Relaxed structures: Fm-3m Pt(111) on Pca21 HfO2(210)

8 cells of Pt(111) on 1 of HfO2(210), with [1-21] along [001]; the film is strained by +4.5% and +1.6% in the plane and −3.6% along its normal. The learned potential PET-MAD placed the film on the substrate, for up to three pairs of terminations. DFT then relaxed up to 6 Å on each side of the interface, with the rest of the substrate held and the rest of the film rigid, and the same atoms of each slab alone.

The strained slab of Fm-3m Pt(111) alone (Pt48), relaxed in r2SCAN+rVV10:
48
Lattice="5.0371 0 0 0 11.3077 0 0 0 24" pbc="T T F"
Pt 3.544 0.26 6.573
Pt 1.022 1.674 6.573
Pt 3.54 3.086 6.573
Pt 1.026 4.501 6.573
Pt 3.547 5.914 6.573
Pt 1.024 7.327 6.573
Pt 3.541 8.742 6.573
Pt 1.027 10.155 6.573
Pt 0.147 0.257 8.777
Pt 2.664 1.671 8.777
Pt 0.146 3.084 8.777
Pt 2.667 4.498 8.777
Pt 0.149 5.911 8.778
Pt 2.667 7.324 8.777
Pt 0.148 8.738 8.777
Pt 2.666 10.152 8.778
Pt 1.796 0.255 10.932
Pt 4.314 1.669 10.932
Pt 1.796 3.083 10.932
Pt 4.315 4.496 10.932
Pt 1.797 5.909 10.932
Pt 4.315 7.323 10.932
Pt 1.796 8.736 10.932
Pt 4.315 10.149 10.932
Pt 3.459 0.255 13.084
Pt 0.941 1.668 13.084
Pt 3.459 3.082 13.084
Pt 0.941 4.495 13.084
Pt 3.459 5.909 13.084
Pt 0.941 7.322 13.084
Pt 3.459 8.736 13.084
Pt 0.941 10.149 13.084
Pt 0.086 0.257 15.248
Pt 2.604 1.67 15.248
Pt 0.086 3.084 15.248
Pt 2.604 4.497 15.248
Pt 0.086 5.911 15.248
Pt 2.604 7.324 15.248
Pt 0.086 8.738 15.248
Pt 2.604 10.151 15.248
Pt 1.749 0.26 17.449
Pt 4.267 1.673 17.449
Pt 1.749 3.087 17.449
Pt 4.267 4.5 17.449
Pt 1.749 5.914 17.449
Pt 4.267 7.327 17.449
Pt 1.749 8.741 17.449
Pt 4.267 10.154 17.449
